Relaxed surfaces of Mg6Pt5Cu (P2/m)

Miller indices refer to the conventional cell with roughly a = 4.7 Å, b = 5.9 Å, c = 7.0 Å, beta = 98.8°. A slab's termination, or an adsorbate's site, needn't be the most stable one. Unless it was free, the lattice is the bulk crystal's, which may come from another functional.

A (001) slab with H added as an adsorbate (4 Cu, 1 H, 24 Mg and 20 Pt atoms), relaxed in RPBE with the first 24 atoms held:
49
Lattice="4.6968 6.0121 0 -4.6968 6.0121 0 0 0 25.9869" pbc="T T F"
Mg 1.135 1.489 5.845
Mg 1.135 4.523 5.845
Mg 1.135 7.501 5.845
Mg 1.135 10.535 5.845
Pt -1.215 3.006 6.109
Pt -1.221 6.012 6.084
Pt 3.475 6.012 6.084
Pt -1.215 9.018 6.109
Cu 1.385 3.006 8.236
Cu 1.385 9.018 8.236
Mg -0.935 1.488 8.284
Mg -0.935 4.524 8.284
Pt -3.307 6.012 8.263
Pt 1.39 6.012 8.263
Mg -0.935 7.5 8.284
Mg -0.935 10.536 8.284
Pt -0.56 3.006 10.538
Pt -0.56 9.018 10.538
Mg -2.916 4.513 10.598
Mg 1.781 4.513 10.598
Pt -0.575 6.012 10.578
Pt 4.122 6.012 10.578
Mg -2.916 7.512 10.598
Mg 1.781 7.512 10.598
Mg -0.235 1.498 12.87
Mg -0.24 4.515 12.876
Pt -2.571 6.004 12.922
Pt 2.125 6.013 12.921
Mg -0.237 7.511 12.869
Mg -0.239 10.527 12.869
Pt 2.107 3.008 12.963
Pt 2.107 9.025 12.977
Cu 0.241 3.01 15.182
Mg 2.529 4.529 15.224
Pt -4.497 5.996 15.192
Pt 0.183 6.013 15.191
Mg -2.168 7.497 15.206
Mg 2.533 7.503 15.211
Cu 0.239 9.028 15.185
Mg -2.154 4.525 15.272
Pt 2.64 6.052 17.42
Pt -2.075 8.997 17.397
Pt -2.078 2.949 17.509
Pt -2.06 6.074 17.513
Mg 0.281 1.497 17.621
Mg 0.313 4.525 17.587
Mg 0.275 7.506 17.621
Mg 0.232 10.535 17.585
H -2.135 4.52 18.376

A (001) slab with H added as an adsorbate (4 Cu, 1 H, 24 Mg and 20 Pt atoms), relaxed in RPBE with the first 24 atoms held:
49
Lattice="4.6968 6.0121 0 -4.6968 6.0121 0 0 0 25.9869" pbc="T T F"
Mg 1.135 1.489 5.845
Mg 1.135 4.523 5.845
Mg 1.135 7.501 5.845
Mg 1.135 10.535 5.845
Pt -1.215 3.006 6.109
Pt -1.221 6.012 6.084
Pt 3.475 6.012 6.084
Pt -1.215 9.018 6.109
Cu 1.385 3.006 8.236
Cu 1.385 9.018 8.236
Mg -0.935 1.488 8.284
Mg -0.935 4.524 8.284
Pt -3.307 6.012 8.263
Pt 1.39 6.012 8.263
Mg -0.935 7.5 8.284
Mg -0.935 10.536 8.284
Pt -0.56 3.006 10.538
Pt -0.56 9.018 10.538
Mg -2.916 4.513 10.598
Mg 1.781 4.513 10.598
Pt -0.575 6.012 10.578
Pt 4.122 6.012 10.578
Mg -2.916 7.512 10.598
Mg 1.781 7.512 10.598
Mg -0.212 1.495 12.908
Pt 2.123 3.005 12.932
Mg -0.217 4.51 12.889
Pt -2.551 6.012 12.893
Pt 2.159 6.012 12.905
Mg -0.217 7.514 12.889
Pt 2.123 9.019 12.932
Mg -0.212 10.529 12.908
Mg -2.241 4.516 15.195
Mg 2.454 4.537 15.189
Pt 0.088 6.012 15.199
Mg -2.241 7.508 15.195
Mg 2.454 7.487 15.189
Cu 0.187 3.014 15.253
Pt -4.543 6.012 15.289
Cu 0.187 9.01 15.253
Pt 2.156 3.054 17.376
Pt 2.183 6.012 17.414
Pt 2.156 8.97 17.376
Pt -2.553 6.012 17.452
Mg -0.175 1.501 17.635
Mg -0.193 4.527 17.612
Mg -0.193 7.497 17.612
Mg -0.175 10.523 17.635
H -1.531 6.012 18.752

A (001) slab with OH added as an adsorbate (4 Cu, 1 H, 24 Mg, 1 O and 20 Pt atoms), relaxed in RPBE with the first 24 atoms held:
50
Lattice="4.6968 6.0121 0 -4.6968 6.0121 0 0 0 25.9869" pbc="T T F"
Mg 1.135 1.489 5.845
Mg 1.135 4.523 5.845
Mg 1.135 7.501 5.845
Mg 1.135 10.535 5.845
Pt -1.215 3.006 6.109
Pt -1.221 6.012 6.084
Pt 3.475 6.012 6.084
Pt -1.215 9.018 6.109
Cu 1.385 3.006 8.236
Cu 1.385 9.018 8.236
Mg -0.935 1.488 8.284
Mg -0.935 4.524 8.284
Pt -3.307 6.012 8.263
Pt 1.39 6.012 8.263
Mg -0.935 7.5 8.284
Mg -0.935 10.536 8.284
Pt -0.56 3.006 10.538
Pt -0.56 9.018 10.538
Mg -2.916 4.513 10.598
Mg 1.781 4.513 10.598
Pt -0.575 6.012 10.578
Pt 4.122 6.012 10.578
Mg -2.916 7.512 10.598
Mg 1.781 7.512 10.598
Mg -0.216 1.508 12.906
Pt 2.136 3.006 12.913
Mg -0.216 4.504 12.906
Pt -2.563 6.023 12.886
Pt 2.134 6.001 12.886
Mg -0.21 7.498 12.914
Pt 2.116 9.018 12.906
Mg -0.21 10.538 12.914
Mg -2.29 4.529 15.147
Mg 2.407 7.496 15.147
Mg 2.432 4.522 15.176
Mg -2.264 7.502 15.176
Pt 0.124 5.946 15.269
Pt -4.573 6.078 15.269
Cu 0.112 9.018 15.256
Cu 0.102 3.006 15.392
Pt -2.005 3.006 17.282
Pt -1.758 9.018 17.287
Pt -1.889 6.003 17.364
Pt 2.808 6.021 17.364
Mg 0.465 7.474 17.631
Mg 0.465 10.562 17.631
Mg 0.489 1.523 17.914
Mg 0.489 4.489 17.914
O 0.339 3.006 19.255
H -0.325 3.006 19.96

A (001) slab (4 Cu, 24 Mg and 20 Pt atoms), relaxed in RPBE with the first 24 atoms held:
48
Lattice="4.6968 6.0121 0 -4.6968 6.0121 0 0 0 25.9869" pbc="T T F"
Mg 1.135 1.489 5.845
Mg 1.135 4.523 5.845
Mg 1.135 7.501 5.845
Mg 1.135 10.535 5.845
Pt -1.215 3.006 6.109
Pt -1.221 6.012 6.084
Pt 3.475 6.012 6.084
Pt -1.215 9.018 6.109
Cu 1.385 3.006 8.236
Cu 1.385 9.018 8.236
Mg -0.935 1.488 8.284
Mg -0.935 4.524 8.284
Pt -3.307 6.012 8.263
Pt 1.39 6.012 8.263
Mg -0.935 7.5 8.284
Mg -0.935 10.536 8.284
Pt -0.56 3.006 10.538
Pt -0.56 9.018 10.538
Mg -2.916 4.513 10.598
Mg 1.781 4.513 10.598
Pt -0.575 6.012 10.578
Pt 4.122 6.012 10.578
Mg -2.916 7.512 10.598
Mg 1.781 7.512 10.598
Mg -0.223 1.498 12.878
Pt 2.117 3.006 12.949
Mg -0.223 4.514 12.878
Pt -2.564 6.012 12.907
Pt 2.133 6.012 12.907
Mg -0.223 7.511 12.878
Pt 2.118 9.018 12.949
Mg -0.223 10.526 12.878
Cu 0.208 3.006 15.226
Mg -2.174 4.525 15.198
Mg 2.522 4.525 15.197
Pt -4.497 6.012 15.206
Pt 0.199 6.012 15.206
Mg -2.175 7.499 15.197
Mg 2.522 7.499 15.198
Cu 0.208 9.018 15.227
Pt -1.877 3.006 17.368
Pt -1.871 6.012 17.395
Pt 2.825 6.012 17.395
Pt -1.876 9.018 17.367
Mg 0.467 1.49 17.625
Mg 0.467 4.522 17.625
Mg 0.467 7.502 17.624
Mg 0.467 10.534 17.624
